Relaxed point defects in NbPt (P4/mmm)

Each is one defect in a periodic cell, named by the atoms that it adds and removes. Nearby atoms may have rearranged, and its site needn't be the most stable one. Unless it was free, the lattice is the bulk crystal's, which may come from another functional.

One Nb vacancy (Nb23Pt24), relaxed in r2SCAN:
47
Lattice="0 -5.6061 -8.2234 5.6061 8.4091 0 0 -16.8183 0" pbc="T T T"
Nb 0 -11.193 -8.221
Nb 2.821 -11.227 -8.219
Nb 0 -8.265 -8.219
Nb 2.785 -2.818 -8.219
Pt 1.397 -18.229 -6.189
Pt 1.407 -15.412 -6.185
Pt 1.406 -12.616 -6.176
Pt 1.395 -9.804 -6.179
Pt 4.209 -9.82 -6.189
Pt 1.395 -6.995 -6.151
Pt 4.2 -7.002 -6.185
Pt 4.201 -4.206 -6.176
Pt 4.211 -1.395 -6.179
Pt 4.211 1.414 -6.151
Pt 4.208 -12.625 -6.147
Pt 1.398 -4.216 -6.147
Nb 2.789 -8.405 -4.151
Nb 2.818 0.004 -4.151
Nb 0 -16.812 -4.109
Nb 0 -14.009 -4.127
Nb 2.789 -14.02 -4.073
Nb 0 -11.212 -4.112
Nb 2.815 -11.212 -4.112
Nb 0 -8.416 -4.096
Nb 0 -5.612 -4.115
Nb 2.818 -5.61 -4.073
Nb 0 -2.803 -4.112
Nb 2.791 -2.803 -4.112
Pt 1.395 -15.43 -2.072
Pt 4.208 -9.8 -2.076
Pt 4.211 -7.02 -2.072
Pt 1.398 -1.39 -2.076
Pt 1.395 -12.62 -2.045
Pt 1.406 -9.809 -2.048
Pt 1.407 -7.013 -2.039
Pt 1.397 -4.195 -2.034
Pt 4.211 -4.211 -2.045
Pt 4.201 -1.4 -2.048
Pt 4.2 1.396 -2.039
Pt 4.209 4.214 -2.034
Nb 0 -14.159 -0.004
Nb 0 -11.231 -0.002
Nb 2.821 -11.197 -0.005
Nb 0 -8.409 0
Nb 2.888 -8.409 0
Nb 2.785 -2.788 -0.005
Nb 2.718 0 0

One Pt vacancy (Nb24Pt23), relaxed in r2SCAN:
47
Lattice="0 -5.6061 -8.2234 5.6061 8.4091 0 0 -16.8183 0" pbc="T T T"
Nb 0.006 -19.628 -8.173
Nb 0.008 -5.601 -8.177
Nb 2.795 -5.601 -8.177
Nb 2.797 -2.81 -8.173
Pt 1.402 -18.195 -6.171
Pt 1.402 -15.385 -6.161
Pt 1.402 -12.614 -6.168
Pt 4.2 -12.614 -6.168
Pt 1.402 -9.842 -6.174
Pt 4.212 -9.819 -6.164
Pt 1.402 -7.032 -6.164
Pt 4.197 -7 -6.171
Pt 4.209 -4.205 -6.168
Pt 4.197 -1.409 -6.164
Pt 4.212 1.409 -6.171
Nb 0.008 -19.626 -4.159
Nb 0.006 -5.6 -4.162
Nb 2.797 -5.6 -4.162
Nb 2.795 -2.808 -4.159
Nb 0.006 -16.822 -4.11
Nb 2.809 -14.015 -4.107
Nb 2.81 -11.215 -4.104
Nb 0 -8.403 -4.107
Nb 2.803 -8.403 -4.107
Nb 5.6 -5.606 -4.107
Nb 5.599 -2.806 -4.104
Nb 2.797 -0.003 -4.11
Pt 1.402 -9.811 -2.056
Pt 4.213 -9.811 -2.056
Pt 1.402 -7.005 -2.065
Pt 4.206 -7.005 -2.053
Pt 1.402 -4.208 -2.072
Pt 4.203 -4.208 -2.058
Pt 1.402 -1.402 -2.056
Pt 4.196 -1.402 -2.056
Pt 4.203 1.405 -2.053
Pt 4.206 4.201 -2.058
Pt 1.402 -15.413 -2.04
Pt 1.402 -12.617 -2.047
Nb 0 -11.218 -0.004
Nb 2.803 -11.218 -0.004
Nb 2.81 -8.406 -0.008
Nb 2.809 -5.606 -0.005
Nb 0.006 -2.8 -0.002
Nb 2.797 -2.8 -0.002
Nb 5.599 0.003 -0.008
Nb 5.6 2.803 -0.005
